Relaxed point defects in MgCdSi2P4 (I-4)

Each is one defect in a periodic cell, named by the atoms that it adds and removes. Nearby atoms may have rearranged, and its site needn't be the most stable one. Unless it was free, the lattice is the bulk crystal's, which may come from another functional.

One interstitial Pd atom (Cd6Mg6P24PdSi12, charge +2), relaxed in r2SCAN:
49
Lattice="-8.5529 2.851 -5.1773 -2.851 8.5529 5.1773 2.851 8.5529 -5.1773" pbc="T T T"
Cd -5.528 8.964 -7.702
P -7.095 6.839 -6.628
P -6.962 12.448 -6.597
P -4.073 10.314 -6.31
Si -5.681 5.677 -5.228
Mg 2.818 8.578 -5.165
Si -0.015 11.436 -5.158
Mg -2.877 14.265 -5.171
Si -5.77 17.129 -5.183
Si -5.653 11.384 -5.119
Mg -2.8 8.528 -5.05
P -6.99 15.592 -3.982
P -6.88 4.276 -3.934
P -4.58 7.141 -3.917
P 1.088 7.151 -3.935
P -6.885 9.937 -3.929
P -4.55 12.889 -3.853
P -1.153 10.014 -3.827
Si -5.652 2.929 -2.591
Cd -2.875 5.744 -2.596
Cd -8.513 5.763 -2.632
Si -5.751 8.531 -2.586
Si -0.014 8.545 -2.578
Cd -8.564 11.398 -2.636
Si -5.784 14.251 -2.564
Cd -2.887 17.104 -2.594
Cd -2.89 11.399 -2.524
P -4.269 4.084 -1.256
P -1.415 7.384 -1.272
P -4.331 9.687 -1.275
P -10.013 9.782 -1.262
P -7.122 13.027 -1.281
P -4.36 15.451 -1.287
P -1.47 1.661 -1.243
P -7.15 7.387 -1.233
P -1.403 13.095 -1.171
Mg 0.105 11.047 -0.235
Mg 0.026 5.695 -0.089
Si -2.897 8.509 -0.013
Mg -5.749 11.335 -0.005
Si -2.963 14.26 -0.007
P -1.662 4.319 1.269
P -4.051 7.082 1.311
P -7.438 9.978 1.3
P -1.735 9.982 1.259
Pd -0.963 12.741 1.271
P -4.099 12.792 1.268
Si -2.814 5.719 2.616
Si -2.952 11.352 2.582

One interstitial Pd atom (Cd6Mg6P24PdSi12, charge +4), relaxed in r2SCAN:
49
Lattice="-8.5529 2.851 -5.1773 -2.851 8.5529 5.1773 2.851 8.5529 -5.1773" pbc="T T T"
Mg -5.705 11.383 -10.302
Cd -5.465 8.772 -7.664
P -7.014 12.42 -6.591
P -7.149 6.847 -6.544
P -4.117 10.303 -6.351
Si -5.675 5.679 -5.205
Si -5.801 17.13 -5.227
Mg -2.862 8.529 -5.072
Si -5.678 11.367 -5.144
Si -0.027 11.389 -5.121
P -7.061 15.585 -4.058
P 1.093 7.026 -3.981
P -6.88 4.272 -3.929
P -4.573 7.125 -3.882
P -6.875 9.925 -3.918
P -4.563 12.894 -3.928
P -1.149 9.907 -3.845
Si -5.661 2.911 -2.603
Cd -8.52 5.722 -2.602
Cd -2.848 5.733 -2.564
Si -5.748 8.528 -2.575
Si -0.006 8.451 -2.565
Cd -8.509 11.393 -2.611
Cd -2.939 11.358 -2.627
Si -5.827 14.236 -2.646
P -4.46 15.495 -1.38
P -4.243 4.035 -1.27
P -4.324 9.704 -1.291
P -10.036 9.786 -1.306
P -7.09 13.045 -1.259
P -1.52 13.117 -1.303
P -1.515 1.579 -1.204
P -7.164 7.379 -1.241
P -1.404 7.357 -1.23
Mg 0.063 11.181 -0.386
Si -3.044 14.312 -0.152
Mg -5.696 5.734 -0.031
Mg -0.011 5.666 0.011
Si -2.865 8.568 -0.041
Mg -5.722 11.324 0
Pd -1.284 12.781 1.229
P -1.692 4.27 1.312
P -4.027 7.149 1.282
P -7.462 9.973 1.257
P -1.689 10.054 1.297
P -3.997 12.776 1.291
Cd -5.765 8.555 2.521
Si -2.838 5.732 2.572
Si -2.954 11.283 2.711

One interstitial Pd atom (Cd6Mg6P24PdSi12, charge +1, atomic moments summing to 0.6 μB), loosely relaxed in r2SCAN:
49
Lattice="-8.5529 2.851 -5.1773 -2.851 8.5529 5.1773 2.851 8.5529 -5.1773" pbc="T T T"
Cd -5.456 8.597 -7.753
P -4.21 10.305 -6.428
P -7.129 12.619 -6.446
P -7.286 6.707 -6.264
Si -5.598 5.692 -5.173
Mg -2.818 8.586 -5.176
Si -5.704 11.438 -5.179
Mg -8.57 8.6 -5.105
P -6.818 4.283 -3.909
P -4.484 7.171 -3.92
P 1.128 7.234 -3.938
P -6.837 9.969 -3.91
P -1.174 9.992 -3.899
P -4.508 12.863 -3.927
P -6.851 15.609 -3.944
Pd 0.467 5.252 -2.8
Si -5.653 2.87 -2.6
Cd -8.535 5.718 -2.614
Cd -2.82 5.705 -2.615
Si -5.682 8.547 -2.608
Si -0.012 8.621 -2.561
Cd -8.56 11.38 -2.606
Cd -2.873 11.415 -2.599
Si -5.676 14.238 -2.608
P -4.25 4.035 -1.291
P -7.09 7.381 -1.296
P -1.395 7.394 -1.275
P -9.99 9.705 -1.282
P -4.281 9.717 -1.294
P -7.096 13.071 -1.324
P -1.407 13.077 -1.305
P -4.312 15.445 -1.289
P -1.447 1.604 -1.244
Mg -5.801 11.302 -0.093
Si -2.87 14.228 -0.079
Si -2.846 2.852 -0.004
Mg -5.681 5.7 -0.035
Si -8.547 8.531 -0.027
Si -2.861 8.544 -0.013
Mg -11.313 11.41 0.008
Mg -0.035 11.406 -0.006
P -4.122 12.704 1.156
P -1.685 4.294 1.272
P -4.018 7.096 1.254
P -7.405 9.964 1.275
P -1.677 9.968 1.262
Si -2.855 5.698 2.569
Cd -5.708 8.528 2.55
Si -2.889 11.289 2.592

One interstitial Pd atom (Cd6Mg6P24PdSi12, charge +3, atomic moments summing to 0.6 μB), relaxed in r2SCAN:
49
Lattice="-8.5529 2.851 -5.1773 -2.851 8.5529 5.1773 2.851 8.5529 -5.1773" pbc="T T T"
Cd -5.475 8.819 -7.683
P -7.156 6.85 -6.578
P -7.006 12.439 -6.582
P -4.108 10.311 -6.343
Si -5.692 5.677 -5.232
Mg 2.829 8.542 -5.154
Si -5.778 17.126 -5.216
Mg -2.847 8.525 -5.073
Si -5.673 11.375 -5.136
Si -0.028 11.401 -5.141
P 1.094 7.061 -3.964
P -7.012 15.598 -4.017
P -6.887 4.267 -3.948
P -4.587 7.125 -3.911
P -6.88 9.926 -3.927
P -4.556 12.886 -3.896
P -1.147 9.93 -3.847
Si -5.661 2.917 -2.609
Cd -8.52 5.726 -2.623
Cd -2.877 5.734 -2.583
Si -5.757 8.517 -2.589
Si -0.005 8.478 -2.565
Cd -8.541 11.389 -2.633
Cd -2.915 11.359 -2.593
Si -5.802 14.241 -2.613
Cd -2.907 17.1 -2.636
P -4.264 4.049 -1.263
P -1.415 7.356 -1.255
P -4.335 9.687 -1.295
P -10.027 9.774 -1.293
P -7.122 13.039 -1.289
P -1.484 13.098 -1.256
P -4.415 15.475 -1.339
P -1.503 1.609 -1.227
P -7.159 7.371 -1.244
Mg 0.091 11.15 -0.291
Si -3.023 14.273 -0.088
Mg -5.71 5.72 -0.015
Mg -0.009 5.677 -0.022
Si -2.88 8.541 -0.041
Mg -5.753 11.327 -0.032
Pd -1.212 12.775 1.246
P -1.686 4.28 1.293
P -4.034 7.121 1.291
P -7.449 9.975 1.268
P -1.719 10.021 1.283
P -4.082 12.774 1.266
Si -2.831 5.717 2.588
Si -2.977 11.318 2.643

One interstitial Pd atom (Cd12Mg12P48PdSi24), relaxed in r2SCAN:
97
Lattice="-5.7019 5.7019 -10.3545 -8.5529 -8.5529 -5.1773 -8.5529 8.5529 5.1773" pbc="T T T"
P -12.566 -1.434 -14.231
Cd -14.28 0.002 -12.947
P -12.788 -4.001 -11.581
P -18.511 1.668 -11.614
P -12.836 1.69 -11.634
Mg -11.535 -0.104 -10.45
Si -8.58 2.838 -10.398
Mg -11.387 -5.704 -10.331
Mg -17.105 0.002 -10.333
Si -14.263 2.853 -10.341
Mg -17.109 5.696 -10.346
Mg -11.409 5.705 -10.336
P -9.83 1.263 -9.249
P -9.72 -4.293 -9.063
P -13.126 -1.431 -9.053
P -15.426 1.407 -9.066
P -18.795 4.281 -9.075
P -13.086 4.291 -9.07
P -7.379 4.386 -9.139
P -15.422 7.098 -9.078
P -9.746 7.143 -9.068
Pd -8.243 2.455 -7.952
Cd -11.416 -2.858 -7.759
Si -8.592 -0.05 -7.758
Cd -11.388 2.803 -7.81
Cd -17.106 2.852 -7.754
Si -19.945 5.695 -7.761
Si -14.252 5.699 -7.756
Si -8.563 5.741 -7.773
Cd -17.098 8.547 -7.768
Cd -11.427 8.566 -7.752
Si -14.262 0.008 -7.743
Cd -5.58 2.849 -7.697
P -9.959 4.528 -6.465
P -18.535 6.856 -6.459
P -15.659 10.237 -6.467
P -9.948 -6.87 -6.421
P -15.664 -1.168 -6.431
P -9.995 -1.199 -6.428
P -12.845 1.171 -6.441
P -15.658 4.527 -6.443
P -12.86 6.876 -6.436
P -7.157 6.883 -6.439
P -7.192 1.038 -6.321
Mg -8.545 -2.839 -5.163
Si -17.106 0.007 -5.163
Si -11.418 -0.01 -5.163
Mg -14.252 2.848 -5.17
Si -17.098 5.696 -5.163
Si -11.41 5.695 -5.176
Si -5.733 5.696 -5.162
Mg -14.281 8.557 -5.168
Si -11.404 11.389 -5.171
Si -5.637 -0.009 -5.142
Mg -8.566 2.842 -5.12
P -10.242 -4.248 -3.901
P -12.585 -1.45 -3.888
P -6.849 -1.446 -3.894
P -15.939 1.449 -3.886
P -10.252 1.432 -3.882
P -4.5 1.451 -3.877
P -6.882 4.246 -3.885
P -12.576 4.253 -3.896
P -15.931 7.133 -3.888
P -10.227 7.134 -3.905
P -12.571 9.933 -3.898
Si -11.411 -2.851 -2.574
Si -5.705 -2.856 -2.577
Cd -14.252 0.004 -2.579
Cd -8.547 -0.011 -2.597
Cd -2.837 -0.001 -2.557
Si -11.414 2.846 -2.576
Si -5.701 2.841 -2.577
Si -17.103 2.858 -2.568
Cd -14.249 5.7 -2.579
Cd -8.557 5.702 -2.567
Si -11.386 8.537 -2.581
P -9.999 -1.681 -1.268
P -4.313 -1.668 -1.274
P -12.815 1.682 -1.252
P -7.109 1.671 -1.27
P -15.696 4.024 -1.255
P -10.002 4.011 -1.263
P -4.299 4.017 -1.273
P -12.784 7.372 -1.263
P -9.998 9.722 -1.266
Mg -17.036 0.012 -0.016
Si -8.554 2.839 0.002
Si -14.252 2.856 0.019
Si -2.858 2.86 0.009
Mg -11.394 5.692 0.021
Mg -5.701 5.697 0.006
P -13.08 4.293 1.291
P -7.391 4.294 1.265
P -9.721 7.115 1.284
Si -8.55 5.701 2.584
P -7.134 6.855 3.898
